Relaxed surfaces of Cs2TlAs7 (P212121)

Miller indices refer to the conventional cell with roughly a = 12.0 Å, b = 7.4 Å, c = 15.0 Å. A slab's termination, or an adsorbate's site, needn't be the most stable one. Unless it was free, the lattice is the bulk crystal's, which may come from another functional.

A (110) slab (56 As, 16 Cs and 8 Tl atoms), relaxed in r2SCAN+rVV10 with the first 28 atoms held:
80
Lattice="14.0925 0 0 0 14.9487 0 0 0 28.9764" pbc="T T F"
As 11.431 3.106 12.071
Tl 6.679 5.645 12.142
As 9.876 4.874 12.331
Cs 0.858 1.943 12.39
As 6.493 1.654 12.477
As 13.458 13.294 12.609
Tl 13.241 9.304 12.925
As 4.128 10.938 12.935
As 5.258 8.811 13.006
As 4.351 2.601 13.273
Cs 2.166 6.877 13.7
Cs 6.962 13.006 13.911
As 12.068 11.928 13.963
Cs 10.468 0.597 14.478
Cs 8.717 8.072 14.499
As 7.117 4.453 15.014
Cs 12.223 5.531 15.065
Cs 2.927 14.351 15.277
As 0.741 10.075 15.703
As 13.926 1.337 15.971
As 0.964 3.464 16.042
Tl 5.944 1.83 16.052
As 5.727 5.82 16.367
As 12.691 9.129 16.5
Cs 4.234 9.417 16.586
As 9.309 12.348 16.645
Tl 12.506 13.119 16.834
As 7.754 10.58 16.905
Cs 12.795 8.192 8.585
As 11.289 4.717 8.691
Cs 2.02 5.441 9.032
Cs 6.916 14.537 9.193
As 4.617 10.074 9.367
Tl 10.022 2.003 9.639
As 3.728 1.337 9.67
As 4.871 3.448 9.733
As 9.779 5.921 10.079
As 2.468 9.137 10.213
As 13.102 12.347 10.311
As 12.882 4.08 10.376
Cs 8.056 9.357 10.408
Tl 2.323 13.036 10.399
As 7.091 3.02 10.634
As 11.544 10.597 10.669
As 4.628 8.02 10.842
As 5.12 11.818 10.887
As 11.873 14.399 10.955
As 13.426 6.143 11.494
As 9.691 13.666 11.491
As 4.306 0.544 11.822
As 3.923 4.372 11.782
As 11.218 6.953 11.852
As 1.912 10.504 12.073
As 10.21 11.529 12.456
As 8.975 4.054 16.52
As 3.18 3.029 16.903
As 7.967 14.428 17.125
As 0.787 8.018 17.155
As 1.169 11.846 17.194
As 9.494 6.192 17.485
As 5.759 13.617 17.482
As 7.311 6.925 18.021
As 0.464 0.546 18.134
As 14.065 4.344 18.09
As 7.64 3.123 18.307
As 12.094 10.495 18.343
Cs 11.129 1.882 18.569
Tl 2.769 5.561 18.578
As 6.303 11.554 18.601
As 6.083 4.873 18.666
As 2.624 1.663 18.764
As 9.406 13.395 18.898
As 0.221 10.922 19.244
As 1.364 8.811 19.306
Tl 9.162 9.477 19.338
As 0.476 2.599 19.61
Cs 12.269 7.062 19.783
Cs 3.072 12.916 19.945
As 7.896 12.192 20.285
Cs 6.39 0.717 20.391

A (110) slab (56 As, 16 Cs and 8 Tl atoms), relaxed in r2SCAN+rVV10 with the first 40 atoms held:
80
Lattice="14.0925 0 0 0 14.9487 0 0 0 30.575" pbc="T T F"
As 13.381 6.137 12.067
As 11.185 6.937 12.493
As 4.339 0.537 12.617
As 3.891 4.368 12.565
As 1.914 10.495 12.837
As 11.431 3.106 12.871
Tl 6.679 5.645 12.941
As 9.876 4.874 13.131
Cs 0.858 1.943 13.19
As 10.279 11.485 13.179
As 6.493 1.654 13.276
As 13.458 13.294 13.409
Tl 13.241 9.304 13.724
As 4.128 10.938 13.734
As 5.258 8.811 13.805
As 4.351 2.601 14.073
Cs 2.166 6.877 14.499
Cs 6.962 13.006 14.711
As 12.068 11.928 14.762
Cs 10.468 0.597 15.277
Cs 8.717 8.072 15.298
As 7.117 4.453 15.813
Cs 12.223 5.531 15.864
Cs 2.927 14.351 16.076
As 0.741 10.075 16.502
As 13.926 1.337 16.77
As 0.964 3.464 16.841
Tl 5.944 1.83 16.851
As 5.727 5.82 17.166
As 12.691 9.129 17.299
As 8.906 4.01 17.396
Cs 4.234 9.417 17.385
As 9.309 12.348 17.444
Tl 12.506 13.119 17.634
As 3.178 3.021 17.738
As 7.754 10.58 17.704
As 0.754 8.011 17.958
As 1.201 11.843 18.01
As 8 14.412 18.082
As 5.804 13.612 18.508
Cs 6.611 6.002 9.123
Cs 12.641 8.143 9.213
As 11.157 4.59 9.412
Cs 1.883 5.284 9.836
As 4.635 10.107 10.165
As 3.728 1.243 10.458
Tl 9.843 1.799 10.494
As 4.796 3.363 10.53
As 9.726 5.838 10.823
As 2.489 9.129 10.982
As 12.799 4.007 11.082
As 13.169 12.378 11.103
Cs 8.071 9.655 11.218
Tl 2.371 13.055 11.151
As 7.048 3.019 11.412
As 11.666 10.574 11.428
As 4.655 8.039 11.629
As 5.122 11.852 11.701
As 11.873 14.387 11.75
As 9.694 13.605 12.228
As 9.491 6.131 18.347
As 7.311 6.913 18.825
As 0.437 0.564 18.946
As 14.063 4.378 18.874
As 7.519 3.099 19.147
As 12.137 10.494 19.163
Cs 11.114 2.181 19.357
Tl 2.721 5.58 19.424
As 6.016 4.904 19.472
As 6.386 11.482 19.493
As 2.603 1.655 19.593
As 9.458 13.312 19.752
As 0.296 10.838 20.045
As 1.364 8.718 20.117
Tl 9.342 9.273 20.081
As 0.457 2.633 20.41
Cs 3.209 12.758 20.739
As 8.028 12.064 21.163
Cs 6.544 0.669 21.362
Cs 12.574 13.476 21.452

A (102) slab (56 As, 16 Cs and 8 Tl atoms), relaxed in r2SCAN+rVV10:
80
Lattice="7.4211 0 0 0 28.2413 0 0 0 31.5403" pbc="T T F"
Tl 7.238 1.238 8.784
As 6.693 17.558 10.291
Cs 6.935 24.283 10.271
As 0.47 3.644 10.454
Tl 0.474 20.403 10.476
As 1.503 16.886 10.927
As 3.792 22.019 11.018
As 5.235 1.029 11.06
Cs 4.615 14.561 11.147
As 2.679 8.5 11.238
Cs 0.587 11.476 11.214
Cs 6.424 6.961 11.315
As 1.66 1.816 11.415
As 4.227 10.284 11.389
As 3.29 24.456 11.424
As 5.734 3.35 11.53
As 7.266 0.062 11.832
As 1.006 14.985 12.323
As 5.698 17.726 12.439
As 5.605 21.468 12.449
As 1.934 18.706 12.513
As 1.994 22.613 12.591
As 4.812 25.234 13.064
As 5.514 9.836 13.532
As 3.736 11.549 13.531
As 2.211 8.213 13.58
As 0.59 1.555 13.678
Cs 2.823 4.554 13.666
As 6.445 3.338 13.829
As 6.9 15.99 13.841
As 0.076 18.431 13.97
As 5.271 23.142 14.17
Cs 0.906 25.655 14.194
As 4.474 7.902 14.419
As 1.866 10.448 14.491
Tl 4.121 19.695 14.502
Cs 4.126 0.493 14.582
Tl 7.053 12.703 14.648
As 2.992 22.523 14.737
Cs 3.198 15.994 15.101
Cs 6.908 6.039 16.44
As 6.703 27.752 16.803
Tl 3.342 9.33 16.893
Tl 0.41 2.338 17.038
As 5.576 11.585 17.049
Cs 0.415 21.54 16.958
As 0.764 14.132 17.121
Cs 4.617 24.619 17.347
As 1.56 27.132 17.37
As 3.787 3.602 17.57
As 3.189 6.043 17.699
As 2.734 18.695 17.711
Cs 6.533 17.479 17.874
As 4.3 20.478 17.862
As 0.025 10.484 18.009
As 1.803 12.197 18.008
As 5.921 13.82 17.961
As 1.101 25.041 18.477
As 5.704 27.661 18.949
As 5.644 3.328 19.027
As 1.894 0.565 19.092
As 1.988 4.307 19.101
As 4.716 7.048 19.217
As 3.556 21.971 19.709
As 2.023 18.683 20.011
As 5.371 20.217 20.126
As 7 25.818 20.116
As 0.517 11.749 20.151
Cs 2.713 15.073 20.225
Cs 4.298 10.557 20.326
As 6.389 13.534 20.302
Cs 0.905 7.472 20.394
As 0.082 0.014 20.522
As 1.525 21.004 20.48
As 5.213 5.147 20.613
Tl 4.185 1.631 21.064
As 4.181 18.39 21.086
As 2.982 4.476 21.249
Cs 3.225 25.991 21.269
Tl 3.528 20.795 22.757

A (101) slab (56 As, 16 Cs and 8 Tl atoms), relaxed in r2SCAN+rVV10 with the first 48 atoms held:
80
Lattice="7.4211 0 0 0 19.157 0 0 0 36.9772" pbc="T T F"
Cs 6.526 10.433 13.048
As 0.496 4.305 13.387
As 2.688 11.541 13.46
Cs 4.181 3.031 13.611
Cs 0.47 14.466 14.017
As 6.399 5.956 14.168
As 4.207 13.192 14.242
Cs 2.816 7.064 14.581
Cs 4.605 17.212 15.292
As 6.734 1.354 15.53
As 2.154 10.505 15.57
As 1.557 0.501 15.911
As 5.438 12.068 16.139
As 4.398 9.947 16.32
As 1.022 17.373 16.463
As 3.633 13.683 16.641
Tl 0.46 3.956 16.736
As 1.75 12.323 17.13
Cs 6.951 7.71 17.539
As 5.694 0.716 17.56
As 3.788 4.978 17.731
Tl 6.961 14.431 17.855
As 1.96 1.627 18.026
As 6.925 17.776 18.245
As 3.214 7.213 18.733
As 5.671 4.205 18.952
Tl 3.25 10.558 19.122
As 0.078 0.854 19.246
As 1.983 5.117 19.417
Cs 3.24 17.28 19.439
As 5.461 12.666 19.847
Tl 4.171 1.876 20.241
As 7.343 11.306 20.336
As 4.733 7.616 20.515
As 0.688 15.042 20.658
As 1.727 12.921 20.838
As 5.267 5.332 21.066
As 3.023 4.478 21.447
As 5.864 14.484 21.408
Cs 0.895 7.777 21.685
Cs 6.526 17.926 22.396
As 0.496 11.797 22.735
As 2.688 19.033 22.809
Cs 4.181 10.523 22.96
Cs 0.47 2.801 23.366
As 6.399 13.448 23.517
As 4.207 1.528 23.59
Cs 2.816 14.556 23.929
Cs 6.934 19.053 8.278
As 3.844 16.665 8.438
Tl 0.015 5.984 8.73
As 3.282 18.906 9.398
As 5.7 15.898 9.71
As 1.964 16.851 10.067
As 5.303 4.981 10.649
Tl 3.662 13.783 10.714
As 7.251 3.689 11.067
As 4.756 0.144 11.208
As 0.611 7.494 11.254
As 1.704 5.389 11.462
As 5.226 17.008 11.786
As 5.811 6.901 12.037
As 2.932 16.285 12.158
Cs 0.886 0.318 12.386
Cs 4.597 5.514 24.591
As 6.642 8.704 24.819
As 2.101 18.089 24.941
As 1.516 7.981 25.191
As 5.415 0.444 25.515
As 4.322 17.495 25.723
As 1.045 5.689 25.769
As 3.541 2.143 25.91
As 1.593 0.851 26.328
Tl 7.373 11.207 26.263
As 5.675 8.139 26.91
As 1.99 9.092 27.267
As 6.993 6.084 27.579
Tl 3.726 19.006 28.248
As 0.134 8.324 28.54
Cs 3.224 5.936 28.699

A (010) slab (56 As, 16 Cs and 8 Tl atoms), relaxed in r2SCAN+rVV10:
80
Lattice="11.9803 0 0 0 14.9487 0 0 0 33.9925" pbc="T T F"
Cs 3.262 14.343 8.409
As 4.667 2.61 9.381
As 2.412 9.937 9.634
As 2.439 3.353 9.933
As 1.223 1.377 10.581
Tl 5.309 5.348 10.698
Cs 11.724 5.462 10.823
As 3.576 11.669 10.752
As 2.972 7.912 10.95
As 5.088 1.295 11.303
Tl 0.731 12.716 11.323
As 0.782 9.096 11.368
As 2.832 0.43 12.038
Cs 7.987 8 12.014
As 2.91 4.292 12.145
Cs 6.49 13.011 12.468
As 4.449 8.643 12.649
As 3.565 10.835 13.03
As 3.916 2.412 13.169
As 7.147 4.435 13.166
As 1.176 10.473 13.269
As 9.927 12.386 13.326
As 9.499 4.043 13.61
As 10.449 6.196 14.126
Cs 0.39 1.967 14.305
As 8.773 10.598 14.378
As 9.156 14.433 14.587
Tl 6.741 1.815 14.712
Cs 2.229 6.747 14.77
As 6.636 5.819 15.037
As 11.351 13.325 15.11
Tl 11.312 9.297 15.504
As 8.798 6.986 15.634
Cs 3.769 14.348 15.654
As 9.273 3.166 15.861
Cs 5.553 9.427 16.074
As 7.547 13.609 16.133
As 8.558 11.482 16.632
As 8.043 4.922 16.86
As 4.927 3.009 17.003
As 10.917 11.94 16.99
As 2.052 10.026 17.132
As 2.568 3.466 17.36
As 1.557 1.34 17.859
Cs 11.543 5.522 17.919
As 3.283 11.783 18.132
Cs 9.759 0.601 18.339
As 2.808 7.963 18.358
Tl 5.322 5.652 18.488
As 5.361 1.624 18.883
As 0.646 9.13 18.955
Cs 8.219 8.201 19.223
Tl 0.75 13.134 19.281
As 3.166 0.516 19.405
As 2.783 4.35 19.615
Cs 6.381 12.982 19.687
As 4.459 8.753 19.866
As 3.509 10.905 20.383
As 3.937 2.562 20.667
As 7.166 4.475 20.723
As 1.156 10.514 20.826
As 9.906 12.536 20.823
As 9.555 4.114 20.962
As 10.439 6.305 21.343
Cs 0.5 1.937 21.524
As 8.901 10.657 21.848
Cs 1.997 6.949 21.979
As 8.822 14.518 21.954
As 6.772 5.853 22.625
Tl 6.721 2.233 22.67
As 11.078 13.654 22.689
As 8.962 7.037 23.042
As 9.566 3.28 23.24
Cs 5.733 9.486 23.17
Tl 11.299 9.601 23.295
As 7.213 13.572 23.412
As 8.429 11.595 24.059
As 8.402 5.012 24.358
As 10.657 12.339 24.611
Cs 9.252 0.605 25.583

A (100) slab (28 As, 8 Cs and 4 Tl atoms), relaxed in r2SCAN+rVV10 with the first 16 atoms held:
40
Lattice="7.4211 0 0 0 14.9487 0 0 0 27.4493" pbc="T T F"
As 5.864 10.938 11.256
Cs 3.24 14.351 11.468
As 5.694 2.601 11.624
As 6.399 8.811 12.255
As 1.96 3.021 12.557
As 0.078 1.654 13.026
Tl 0.46 5.645 13.008
Cs 2.816 9.417 13.269
Cs 6.526 13.006 14.18
Tl 4.171 1.83 14.442
As 3.788 5.82 14.423
As 5.671 4.453 14.892
As 2.688 13.612 15.195
As 1.983 4.874 15.825
Cs 6.951 8.072 15.981
As 2.154 11.485 16.193
Cs 4.837 2.066 8.192
As 7.311 9.137 8.438
Tl 0.019 12.676 8.36
As 5.396 10.455 8.948
As 1.056 1.319 9.213
As 1.753 10.085 9.833
Cs 4.14 6.942 9.989
As 1.552 3.478 10.178
As 6.728 4.372 10.425
As 0.48 8.035 10.583
As 6.944 0.517 10.834
As 0.712 11.809 11.102
As 4.423 10.614 16.348
As 3.233 6.957 16.615
As 4.191 14.388 16.867
As 3.018 3.103 17.024
As 5.262 3.997 17.272
Cs 0.43 0.532 17.46
As 5.463 12.338 17.616
As 4.767 6.156 18.236
As 1.685 11.968 18.501
As 3.6 13.286 19.011
Tl 3.73 9.747 19.089
Cs 1.126 5.408 19.257

A (011) slab (56 As, 16 Cs and 8 Tl atoms), relaxed in r2SCAN+rVV10 with the first 40 atoms held:
80
Lattice="11.9803 0 0 0 16.6894 0 0 0 31.758" pbc="T T F"
As 10.51 5.952 12.707
As 9.276 2.476 12.891
As 6.689 5.248 13.412
Cs 2.256 6.369 13.531
As 4.823 1.928 13.805
As 3.522 10.755 13.828
Tl 0.717 13.196 13.816
As 1.47 0.002 13.896
As 1.167 10.179 13.993
Cs 9.724 15.784 14.062
Cs 6.446 12.901 14.155
As 2.468 2.145 14.363
As 8.868 5.993 14.423
As 8.091 3.597 14.608
As 9.88 11.828 14.837
As 3.113 15.3 14.901
As 5.291 16.556 14.883
As 8.695 9.782 14.982
Tl 11.263 8.129 15.443
Cs 11.525 3.702 15.875
Cs 5.535 8.037 15.883
Tl 5.273 3.611 16.315
As 2.705 1.957 16.776
As 11.282 11.873 16.875
As 9.103 13.129 16.857
As 3.89 16.601 16.921
As 2.1 8.142 17.15
As 2.877 5.746 17.335
As 8.459 9.595 17.395
Cs 0.455 15.528 17.603
Cs 3.734 12.645 17.696
As 7.158 1.561 17.765
As 9.512 0.985 17.93
As 7.46 11.738 17.862
Tl 6.707 15.233 17.942
As 10.813 9.812 17.953
Cs 8.246 5.371 18.227
As 0.699 6.492 18.346
As 3.286 9.263 18.867
As 4.52 5.788 19.051
As 9.533 14.936 8.057
Tl 11.73 12.486 8.362
As 8.694 12.749 8.434
Cs 5.493 11.418 9.447
As 11.165 15.251 10.046
As 8.852 16.233 10.036
As 2.096 11.254 10.475
As 2.955 8.903 10.752
As 8.642 12.706 10.859
Cs 0.244 1.96 11.02
As 7.194 5.011 11.097
Tl 6.786 1.986 11.232
As 10.994 13.191 11.222
As 9.497 4.31 11.279
As 7.508 14.765 11.319
Cs 4.003 15.896 11.255
Cs 8.471 8.68 11.539
As 0.736 9.621 11.717
As 3.215 12.501 12.164
As 4.564 9.054 12.481
As 10.554 2.686 19.277
As 9.205 15.928 19.594
As 6.726 2.119 20.041
Cs 2.481 3.06 20.219
As 1.518 13.664 20.439
As 3.507 7.429 20.479
Tl 0.796 9.753 20.526
Cs 9.993 12.533 20.503
As 5.004 15.238 20.536
As 1.204 6.728 20.661
Cs 6.234 9.78 20.737
As 2.652 15.723 20.899
As 8.945 2.836 21.006
As 8.086 0.485 21.283
As 2.862 12.196 21.722
As 5.175 13.178 21.712
Cs 11.483 0.322 22.311
As 2.704 15.679 23.323
Tl 5.74 15.943 23.396
As 3.543 13.493 23.701

A (001) slab (28 As, 8 Cs and 4 Tl atoms), relaxed in r2SCAN+rVV10:
40
Lattice="7.4211 0 0 0 11.9803 0 0 0 35.1435" pbc="T T F"
Tl 7.044 5.925 9.393
As 1.147 8.492 9.62
As 6.491 9.57 10.209
As 5.156 7.69 10.973
Cs 3.168 10.992 11.302
As 1.594 7.318 11.66
As 6.974 10.594 12.333
As 6.686 6.721 12.529
Cs 6.861 2.184 13.299
As 0.506 8.707 13.423
As 3.193 2.954 14.159
Cs 4.144 8.567 14.569
As 4.681 4.553 15.063
As 3.726 0.74 15.256
Tl 0.333 11.201 15.738
Cs 0.811 5.6 15.757
As 1.886 2.112 16.17
As 5.526 1.17 16.741
As 5.114 3.524 17.195
As 6.548 8.702 17.152
As 1.403 8.456 17.948
As 2.838 3.278 17.992
As 1.815 10.81 18.402
As 5.596 9.869 18.974
Tl 4.044 0.779 19.406
Cs 4.522 6.38 19.387
As 0.016 11.24 19.888
As 0.97 7.427 20.08
Cs 0.434 3.413 20.575
As 6.903 9.026 20.984
As 4.216 3.274 21.72
Cs 3.151 9.796 21.845
As 2.975 5.259 22.614
As 3.263 1.387 22.81
As 5.305 4.662 23.483
Cs 6.878 0.988 23.842
As 1.446 4.29 24.17
As 2.78 2.41 24.935
As 4.858 3.489 25.524
Tl 3.334 6.055 25.75

A (210) slab (84 As, 24 Cs and 12 Tl atoms), relaxed in r2SCAN+rVV10 with the first 80 atoms held:
120
Lattice="14.9487 0 0 0 19.074 0 0 0 33.9257" pbc="T T F"
As 6.937 15.641 12.522
As 4.874 17.087 12.691
As 1.337 8.693 12.804
As 6.137 13.427 12.846
As 10.075 7.749 12.851
As 9.129 10.034 12.894
As 11.485 16.723 12.87
As 3.106 15.533 12.96
Tl 13.119 10.32 13.149
Cs 13.006 1.285 13.218
Cs 14.351 5.545 13.172
As 3.464 7.65 13.245
As 13.294 13.799 14.138
As 8.011 8.219 14.229
As 4.453 1.504 14.309
As 11.843 7.813 14.426
As 10.495 11.204 14.441
Cs 1.943 12.317 14.425
Tl 9.304 14.108 14.363
Cs 8.072 18.898 14.353
Cs 9.417 4.745 14.84
As 3.021 5.857 14.823
As 4.368 9.248 14.838
Tl 1.83 2.954 14.901
Cs 0.597 17.238 14.912
As 0.537 8.843 15.036
As 11.928 15.558 14.955
As 5.82 3.263 15.127
As 10.938 9.411 16.02
Cs 5.531 15.777 16.046
Tl 5.645 6.742 16.116
Cs 6.877 11.516 16.093
As 10.58 1.529 16.305
As 4.01 0.339 16.395
As 13.612 3.634 16.418
As 1.654 7.028 16.37
As 2.601 9.313 16.413
As 8.811 8.368 16.461
As 12.348 19.049 16.574
As 14.412 1.421 16.743
As 6.937 2.341 17.183
As 4.874 3.787 17.352
As 6.137 0.128 17.508
As 11.485 3.423 17.531
As 10.075 13.523 17.512
As 1.337 14.468 17.465
As 3.106 2.234 17.621
As 9.129 15.808 17.555
Cs 14.351 11.32 17.833
Tl 13.119 16.095 17.81
Cs 13.006 7.06 17.879
As 3.464 13.425 17.906
As 13.294 0.499 18.799
As 8.011 13.993 18.89
Tl 9.304 0.809 19.025
Cs 8.072 5.598 19.014
As 4.453 7.278 18.97
As 11.843 13.588 19.088
As 10.495 16.979 19.103
Cs 1.943 18.092 19.086
Cs 9.417 10.519 19.501
As 3.021 11.632 19.484
As 4.368 15.023 19.499
As 11.928 2.259 19.616
Cs 0.597 3.939 19.573
Tl 1.83 8.728 19.562
As 0.537 14.618 19.697
As 5.82 9.038 19.788
Cs 5.531 2.477 20.708
As 10.938 15.186 20.681
Tl 5.645 12.516 20.777
Cs 6.877 17.291 20.754
As 10.58 7.303 20.966
As 1.654 12.803 21.031
As 4.01 6.114 21.056
As 13.612 9.409 21.079
As 8.811 14.143 21.122
As 2.601 15.088 21.075
As 12.348 5.75 21.235
As 14.412 7.196 21.404
Tl 11.447 5.531 8.184
As 10.508 2.368 8.252
As 8.571 3.966 8.645
As 4.554 14.677 9.641
Cs 11.024 18.077 9.563
As 8.599 1.73 9.743
As 12.205 3.063 9.778
Cs 8.066 13.368 9.784
As 9.337 5.463 10.334
Tl 2.214 16.591 10.33
As 5.857 16.508 10.442
Cs 6.11 3.963 11.547
As 10.828 3.969 11.542
Cs 5.516 10.088 11.599
As 10.612 14.856 11.631
As 4.013 13.63 11.736
As 12.425 13.335 11.843
As 9.401 2.079 11.941
As 13.664 16.971 11.851
As 14.443 14.748 12.064
As 6.969 8.088 21.861
As 1.927 1.683 21.984
As 6.189 5.866 22.075
As 4.951 9.501 22.083
As 11.487 9.206 22.19
As 3.137 7.98 22.294
Cs 12.99 12.749 22.327
As 3.354 18.868 22.383
Cs 13.584 18.874 22.379
As 13.332 6.328 23.484
Tl 9.688 6.245 23.596
As 1.862 17.373 23.591
As 4.731 0.699 24.148
Cs 0.591 9.468 24.142
As 1.125 2.033 24.183
As 12.028 8.159 24.285
Cs 3.549 4.759 24.362
As 1.096 18.871 25.281
As 3.034 1.394 25.674
Tl 3.972 17.305 25.741

A (111) slab (56 As, 16 Cs and 8 Tl atoms), relaxed in r2SCAN+rVV10 with the first 42 atoms held:
80
Lattice="14.0925 0 0 3.9079 16.2254 0 0 0 31.8878" pbc="T T F"
As 9.017 14.145 13.151
Tl 6.229 15.467 13.301
As 3.742 2.495 13.736
As 5.822 12.462 13.674
Cs 6.074 8.482 13.798
As 9.166 10.534 13.911
Tl 9.852 2.918 14.002
Tl 3.056 11.02 14.028
As 11.025 5.738 14.066
As 11.908 0.259 14.216
As 13.62 15.581 14.297
As 14.187 13.241 14.374
Cs 2.038 6.712 14.533
As 4.872 4.427 14.629
As 8.036 12.521 14.672
Cs 12.625 9.272 14.999
As 7.086 3.67 15.283
As 17.365 14.818 15.289
As 4.339 0.92 15.411
As 12.814 4.715 15.352
As 9.635 6.471 15.844
As 15.976 13.033 16.004
Cs 10.87 14.046 16.376
As 6.493 1.693 16.453
Cs 0.858 1.993 16.485
As 11.431 3.188 16.644
As 3.891 4.47 16.853
As 4.649 10.65 16.887
As 13.381 6.293 17.082
As 2.507 9.468 17.253
As 4.661 8.182 17.426
Cs 8.142 9.7 17.445
As 4.351 2.255 17.555
As 9.876 4.716 17.571
Tl 6.679 5.499 17.696
As 11.185 6.865 17.786
Cs 14.376 16.167 17.885
As 11.662 10.648 18.191
Cs 6.835 14.755 18.157
As 13.217 12.377 18.639
As 5.109 11.692 18.964
Tl 16.414 13.014 19.113
As 15.47 8.292 8.413
Tl 13.222 6.273 8.652
Cs 3.09 11.405 9.509
As 13.87 9.291 9.856
As 2.604 6.935 10.005
As 14.898 5.729 11.094
As 8.556 13.104 11.068
As 6.426 11.888 11.453
As 8.581 10.633 11.617
Cs 12.03 12.087 11.595
As 13.46 7.532 11.684
As 3.13 8.575 11.679
As 15.032 9.433 12.055
As 15.589 13.082 12.402
Cs 6.86 1.045 12.494
As 17.083 14.876 12.819
Cs 2.216 6.199 19.491
As 15.988 10.035 19.482
As 14.054 0.049 19.73
As 5.263 8.096 19.73
As 11.827 14.156 19.841
As 9.64 13.241 19.865
Cs 12.428 4.222 20.047
Tl 13.091 8.693 19.987
As 10.204 10.912 20.117
As 4.117 10.061 20.49
As 1.188 1.887 20.667
As 3.402 0.985 21.076
As 13.256 12.526 21.125
As 4.464 14.606 21.332
Cs 7.059 11.343 21.894
As 11.75 10.896 21.953
Cs 15.269 15.512 22.171
As 6.68 15.243 22.25
As 14.341 1.9 22.912
Cs 10.306 14.25 23.141
As 4.534 15.853 23.534
Tl 3.032 1.74 23.991

A (012) slab (56 As, 16 Cs and 8 Tl atoms), relaxed in r2SCAN+rVV10 with the first 28 atoms held:
80
Lattice="11.9803 0 0 0 21.0654 0 0 0 27.6205" pbc="T T F"
As 10.813 1.704 11.756
As 8.091 12.699 11.887
As 7.46 3.56 12.277
Cs 3.734 4.474 12.406
As 3.286 0.895 12.451
As 8.868 15.031 12.468
As 3.89 8.471 12.919
Cs 11.525 12.399 13.123
Cs 0.455 7.238 13.228
As 2.705 10.459 13.426
As 1.167 19.138 13.38
As 3.522 19.737 13.406
Tl 6.707 6.851 13.456
Tl 5.273 12.173 13.511
Tl 11.263 16.736 14.11
Tl 0.717 0.992 14.164
As 9.512 9.172 14.215
As 7.158 9.77 14.24
As 8.695 18.45 14.194
Cs 6.446 0.605 14.393
Cs 5.535 16.51 14.498
As 9.88 20.437 14.702
Cs 9.724 3.369 15.214
As 9.276 6.948 15.17
As 2.877 13.878 15.153
As 1.47 4.283 15.343
As 2.1 16.21 15.733
As 4.823 6.139 15.864
Tl 6.741 12.252 8.179
Tl 11.509 1.592 8.826
As 8.534 2.559 8.916
As 9.593 14.405 8.959
As 7.278 15.149 8.988
As 9.769 4.552 9.309
Cs 6.273 5.832 9.339
Cs 5.519 0.418 9.393
As 9.307 12.2 9.913
As 2.886 19.039 9.904
As 1.503 9.437 10.005
Cs 9.706 8.82 10.374
As 2.137 0.339 10.451
As 3.13 7.842 10.577
As 4.772 11.376 10.59
Cs 8.466 18.351 10.608
As 10.559 15.492 10.883
As 5.285 9.096 10.952
As 0.716 19.467 11.064
As 8.448 1.665 11.169
As 2.415 11.335 11.165
As 6.719 14.677 11.245
As 11.265 3.999 11.28
Cs 2.241 15.53 11.614
As 4.508 18.556 11.552
As 9.099 5.178 11.665
As 3.108 2.665 15.955
Cs 8.231 13.379 16.006
As 10.498 10.353 16.068
As 5.274 3.845 16.34
As 0.729 14.231 16.375
As 2.457 6.178 16.451
As 8.405 17.574 16.455
As 6.706 9.442 16.557
As 4.569 13.417 16.737
As 11.275 19.812 16.668
As 9.12 0.001 17.044
Cs 2.475 10.558 17.013
As 10.762 17.532 17.03
As 8.127 7.504 17.17
Cs 3.716 20.088 17.246
As 7.493 19.472 17.615
As 8.877 9.869 17.717
As 3.317 16.709 17.708
Cs 11.509 7.425 18.227
Cs 0.283 2.011 18.281
As 3.779 3.291 18.312
As 1.288 13.759 18.632
As 2.544 5.285 18.704
As 3.603 14.504 18.662
Tl 5.519 6.251 18.794
Tl 0.75 16.657 19.442
